Relaxed structures: amorphous Ta50Bi35Ti15 oxide

A learned potential made each cell by melting and quenching, and DFT then relaxed it at 0 K.

A cell of the glass, with its volume free (Bi11O69Ta17Ti5), relaxed in r2SCAN+rVV10:
102
Lattice="11.0624 0 0 0 11.0624 0 0 0 11.0624" pbc="T T T"
O 6.479 3.482 0.013
O 1.496 2.871 0.05
Ta 4.186 4.74 0.101
O 10.532 5.132 0.133
O 5.432 6.115 0.074
Ta 10.884 1.892 0.178
Ti 2.745 7.374 0.263
O 8.933 1.347 0.39
O 1.092 7.778 0.745
O 6.525 8.309 0.917
Ta 7.125 1.95 0.985
O 2.913 5.749 1.1
O 3.078 0.993 1.173
O 8.481 5.951 1.248
Ta 9.302 10.49 1.539
O 11.028 0.491 1.615
Bi 5.339 10.114 1.562
O 7.425 10.916 1.553
O 10.518 3.041 1.678
O 4.266 3.722 1.679
O 3.723 8.18 1.662
O 5.512 1.423 1.775
O 9.183 8.629 1.859
Ta 9.972 4.868 2.071
O 7.818 2.888 2.45
O 0.534 5.531 2.511
Ta 3.691 2.138 2.629
Bi 7.555 7.292 2.684
Bi 0.505 7.682 3.006
O 1.97 2.62 3.234
O 2.232 9.325 3.417
O 9.481 6.427 3.528
Ta 3.703 7.827 3.542
O 5.392 9.117 3.535
O 9.628 10.766 3.451
Bi 11.043 1.699 3.597
O 4.959 6.361 3.621
O 9.65 3.891 3.848
O 4.124 0.897 4.042
O 2.272 6.721 4.051
O 6.594 1.605 4.242
O 4.478 3.426 4.167
O 7.21 4.978 4.197
Ta 7.82 3.019 4.499
Ti 5.408 4.924 4.695
O 7.476 9.648 4.861
O 1.183 0.4 5.085
Ti 9.529 5.452 5.154
Ti 1.969 9.79 5.176
O 8.98 1.618 5.322
Bi 1.976 4.338 5.286
O 3.778 8.769 5.315
O 0.483 8.826 5.407
Ta 5.11 1.81 5.536
O 0.197 5.557 5.532
Ta 5.732 9.243 5.563
Bi 9.239 10.442 5.565
O 6.296 3.361 5.874
O 6.392 7.61 6.09
O 5.728 0.081 6.173
O 3.258 2.19 6.162
O 0.596 2.769 6.206
O 8.729 4.09 6.163
O 4.594 5.463 6.259
O 9.144 6.891 6.332
Ta 1.69 1.332 6.892
O 2.518 10.515 7.034
Bi 0.124 7.286 7.176
O 2.184 5.025 7.341
Bi 7.312 6.141 7.492
Bi 9.258 2.377 7.56
O 5.048 9.501 7.616
O 2.989 7.683 7.669
O 7.884 0.237 7.76
O 11.056 0.435 7.779
O 5.345 1.786 7.805
Ta 3.754 5.969 7.941
O 10.042 8.883 8.203
Ti 3.322 9.374 8.438
Ta 6.167 11.048 8.388
O 7.596 3.495 8.517
O 5.433 6.972 8.464
O 2.114 2.028 8.583
O 10.363 5.995 8.774
O 4.928 4.568 8.904
Ta 5.965 2.994 9.212
O 1.522 9.169 9.23
Ta 11.017 10.16 9.178
Bi 0.752 4.462 9.53
O 7.71 7.064 9.501
O 3.787 11.021 9.501
O 10.325 2.759 9.597
O 6.467 9.627 9.686
O 2.929 5.843 9.799
O 6.402 1.179 10.007
O 4.039 8.397 10.123
Ta 5.981 7.817 10.164
O 0.971 0.506 10.339
Ta 2.803 1.363 10.333
O 4.042 2.823 10.313
Bi 9.645 7.081 10.584
O 9.916 10.015 10.744

A cell of the glass, with its volume free (Bi12O68Ta16Ti5), relaxed in r2SCAN+rVV10:
101
Lattice="11.3378 0 0 0 11.3378 0 0 0 11.3378" pbc="T T T"
Bi 2.693 2.871 0.198
Ta 0.176 5.564 0.187
O 7.104 10.979 0.187
Ti 8.836 11.182 0.278
O 6.339 6.723 0.577
O 2.407 8.321 0.728
Bi 5.097 10.921 0.934
O 9.228 9.476 0.981
O 10.934 3.983 1.164
O 1.146 1.962 1.308
O 10.456 6.855 1.309
Ta 10.464 2.246 1.72
Bi 3.484 6.526 1.74
O 2.776 11.134 1.699
O 1.362 6.001 1.823
O 3.412 4.113 1.929
Ti 1.867 9.457 1.921
O 0.295 10.8 1.918
O 9.237 0.45 2.044
O 8.843 3.126 2.259
Ta 10.031 9.881 2.734
Bi 8.464 5.207 2.784
O 5.668 2.74 2.939
O 0.265 8.669 2.896
Ta 1.542 0.815 2.959
Ti 0.121 6.766 3.073
O 3.048 8.815 3.219
O 11.23 1.719 3.435
O 2.909 1.961 3.544
O 9.124 8.24 3.542
Ta 4.11 3.425 3.634
O 10.369 5.49 3.646
Bi 7.492 1.856 3.814
O 6.04 0.181 4.257
O 7.524 4.081 4.296
O 3.95 5.293 4.259
O 1.56 10.792 4.278
O 1.518 7.047 4.394
O 9.617 10.66 4.36
O 1.592 4.259 5.109
O 6.822 8.919 5.117
Ta 2.528 9.096 5.056
O 8.12 6.209 5.281
O 4.481 2.901 5.525
Ta 2.514 5.845 5.54
Ta 8.788 8 5.472
O 3.925 10.257 5.542
O 9.814 3.46 5.622
Ta 5.866 10.385 5.686
O 10.492 7.434 5.838
O 3.441 7.657 5.937
O 7.441 2.384 5.986
Ta 8.211 4.357 6.15
Bi 10.912 11.128 6.141
O 1.082 9.351 6.331
O 1.177 1.658 6.631
Bi 0.241 3.776 6.729
O 6.274 4.719 6.787
Bi 5.753 6.988 6.885
O 9.46 9.549 6.862
O 6.996 11.281 6.948
O 3.715 5.173 7.03
O 1.291 6.106 7.124
Ta 4.746 3.555 7.251
O 7.765 7.737 7.26
O 9.564 5.376 7.474
O 5.356 9.278 7.522
Ti 7.632 1.583 7.635
O 9.452 1.112 7.694
Bi 0.089 7.884 7.788
O 8.019 3.511 8.012
O 5.75 2.053 8.138
O 3.182 2.6 8.116
Ta 2.055 1.083 8.21
O 0.347 11.284 8.367
Bi 8.133 9.476 8.549
O 3.252 10.928 8.455
O 2.584 8.177 8.777
Ta 4.074 9.259 8.912
Ti 9.071 4.656 9.022
O 5.128 7.101 9.033
O 10.324 3.157 9.128
Bi 2.617 5.967 9.22
O 5.025 4.132 9.283
Ta 10.523 1.244 9.37
O 7.53 5.796 9.509
O 9.552 8.159 9.456
O 7.672 1.69 9.724
O 1.174 1.728 9.767
O 9.516 10.945 9.878
Ta 6.054 2.542 10.082
O 0.72 6.685 10.062
Ta 5.855 5.741 10.447
O 9.775 5.425 10.638
O 4.706 9.668 10.611
O 1.565 4.426 10.735
O 4.941 1.382 11.072
O 3.908 5.877 11.09
O 10.091 1.491 11.297
O 6.477 3.967 11.255
Bi 8.752 7.366 11.257

A cell of the glass, with its volume free (Bi11O69Ta17Ti5), relaxed in r2SCAN+rVV10:
102
Lattice="11.1132 0 0 0 11.1132 0 0 0 11.1132" pbc="T T T"
O 8.379 8.042 0.01
Ta 5.437 3.669 0.261
O 1.552 9.834 0.638
O 1.487 5.032 0.711
O 5.592 7.507 0.765
O 7.008 2.955 1.163
O 4.309 10.101 1.163
O 4.394 2.387 1.266
O 10.174 5.183 1.293
Bi 6.304 0.728 1.384
O 1.459 1.969 1.38
Ta 7.26 7.976 1.495
O 9.904 2.422 1.584
Ti 0.572 3.481 1.715
O 7.591 9.955 1.669
O 10.394 10.246 1.757
Bi 2.998 5.832 2.057
O 7.737 6.216 2.096
O 0.188 7.652 2.06
O 5.322 4.754 2.197
Ta 1.041 9.295 2.432
O 2.851 8.553 2.689
O 2.304 3.975 2.829
O 7.986 0.989 2.893
Bi 3.097 2.004 2.995
Bi 9.958 6.318 3.103
O 8.587 8.291 3.109
Ta 8.99 10.384 3.081
O 5.162 0.32 3.185
Ta 4.381 9.649 3.202
O 8.434 4.087 3.344
O 5.939 8.563 3.297
Ti 9.465 2.502 3.4
Ta 6.77 4.921 3.388
O 10.981 3.463 3.549
O 1.808 10.736 3.547
O 1.859 6.448 3.926
O 10.161 0.696 3.976
O 10.827 9.421 4.079
O 6.775 6.422 4.557
O 7.907 10.106 4.727
O 6.207 3.764 4.81
Ta 7.285 8.262 4.953
O 4.099 9.79 5.011
Ta 0.48 10.964 5.05
O 1.391 1.531 5.19
O 3.906 2.74 5.241
O 8.815 2.421 5.379
Bi 7.085 1.17 5.556
Ta 2.009 5.953 5.67
O 8.951 7.729 5.656
O 3.953 5.465 5.779
O 1.69 4.116 5.975
O 0.021 6.032 5.965
Ta 5.062 4.044 6.367
O 1.511 9.926 6.388
Ta 2.451 2.423 6.53
Bi 10.305 3.55 6.602
O 6.385 8.61 6.555
O 10.568 0.074 6.76
O 2.252 7.364 6.93
Ti 9.848 6.9 6.981
O 6.001 2.286 7.121
Bi 3.694 9.733 7.109
O 7.908 0.188 7.336
O 3.322 0.788 7.255
O 8.993 5.188 7.251
O 6.361 4.965 7.448
O 3.816 3.292 7.754
O 1.079 2.482 7.897
O 0.063 7.966 7.854
Ti 0.36 9.848 7.923
O 5.49 10.933 8.133
O 9.434 2.522 8.307
O 8.471 7.344 8.27
Ti 4.872 1.479 8.37
Ta 9.322 0.65 8.476
Bi 7.042 9.167 8.561
Ta 7.618 5.628 8.731
O 3.593 6.409 8.689
O 9.59 9.733 8.651
O 0.997 5.476 8.939
Ta 1.811 7.187 8.876
O 1.894 9.285 8.986
O 6.269 7.026 9.173
O 0.163 0.265 9.302
O 4.699 8.939 9.716
O 9.299 5.263 9.821
O 3.352 0.325 9.916
Bi 1.508 1.875 9.942
O 5.34 2.377 9.952
O 8.565 0.737 10.205
O 6.811 4.638 10.205
Ta 4.633 6.921 10.188
O 0.25 7.333 10.399
Ta 11.011 5.44 10.641
O 0.003 3.404 10.671
O 2.835 7.641 10.708
Ta 3.25 9.79 10.727
Bi 10.234 9.218 10.807
Bi 8.814 2.94 10.885
O 4.267 5.185 11.012

A cell of the glass, with its volume free (Bi11O69Ta17Ti5), relaxed in r2SCAN+rVV10:
102
Lattice="11.2991 0 0 0 11.2991 0 0 0 11.2991" pbc="T T T"
O 0.748 1.527 0.193
Ti 3.017 5.925 0.216
O 6.386 7.503 0.222
O 6.237 1.687 0.258
O 9.067 6.188 0.688
Ti 1.261 3.31 0.826
O 8.225 3.361 0.82
O 10.952 4.295 0.812
O 10.543 9.062 0.779
O 2.029 9.598 1.038
Ta 1.995 0.434 1.159
O 3.98 0.207 1.318
Bi 4.277 8.887 1.304
O 2.39 4.657 1.457
O 8.879 0.985 1.597
O 3.523 6.871 1.692
Ta 9.288 4.55 1.82
Ta 7.42 7.153 1.818
O 2.372 2.14 1.981
Ta 0.394 9.249 2.22
O 8.479 8.385 2.555
O 0.852 11.126 2.586
O 7.706 5.51 2.845
O 5.881 7.669 2.86
Bi 4.858 2.487 3.075
O 4.816 4.524 3.118
O 10.397 5.638 3.115
O 1.112 7.767 3.114
O 9.668 3.244 3.199
Ta 8.479 1.55 3.364
O 3.743 9.158 3.436
Bi 2.986 5.661 3.482
O 6.997 2.84 3.646
O 7.187 0.179 3.71
O 10.731 9.386 3.95
O 9.806 0.975 4.488
O 1.154 4.099 4.541
Ta 5.032 8.451 4.593
Bi 2.847 0.152 4.696
Ta 10.608 4.761 4.742
O 3.518 2.565 4.896
Bi 6.835 4.868 4.862
O 6.818 8.984 4.852
O 4.637 6.57 4.957
Bi 8.838 8.249 4.954
Ta 0.658 8.284 5.167
O 4.971 10.466 5.301
O 8.894 4.357 5.435
O 2.148 7.108 5.419
O 1.698 9.813 5.438
O 10.884 6.43 5.504
Ti 6.921 10.876 5.454
O 1.187 1.407 5.556
O 8.645 10.267 5.874
O 7.174 1.383 6.015
Ta 1.99 3.059 5.997
O 7.581 6.638 6.152
Bi 10.575 11.295 6.194
O 3.144 4.76 6.49
O 4.326 8.444 6.502
O 10.781 8.755 6.56
O 3.385 0.401 6.746
Ta 3.41 6.638 6.799
O 0.111 3.649 6.852
O 9.469 1.617 7.388
O 6.046 3.38 7.442
Ta 4.357 10.283 7.411
O 6.427 10.474 7.375
Ta 7.54 2.234 7.617
O 2.552 2.65 7.881
Bi 8.785 6.137 7.864
O 8.61 3.852 8.021
O 4.828 6.288 8.087
O 2.139 6.914 8.14
Ta 10.449 3.036 8.439
O 2.905 9.617 8.362
Bi 4.294 3.952 8.564
O 0.427 1.647 8.809
O 8.299 9.073 8.938
O 4.897 11.259 9.036
O 7.199 1.152 9.133
O 5.701 8.688 9.063
O 7.213 6.13 9.292
Ta 6.86 10.271 9.315
O 10.616 4.754 9.409
Ti 2.054 1.899 9.597
Bi 1.835 8.371 9.637
Ta 5.611 6.931 9.786
O 10.323 7.44 9.793
O 4.083 2.268 10.015
Bi 10.046 9.639 10.011
O 9.466 2.263 10.06
O 1.873 3.563 10.432
O 2.66 0.292 10.509
O 4.551 5.366 10.603
O 3.639 7.688 10.569
Ti 10.725 5.992 10.746
O 8.374 10.932 10.665
Ta 4.744 0.66 10.857
O 1.24 6.399 10.984
O 5.9 10.385 11.042
Ta 8.159 1.58 11.203
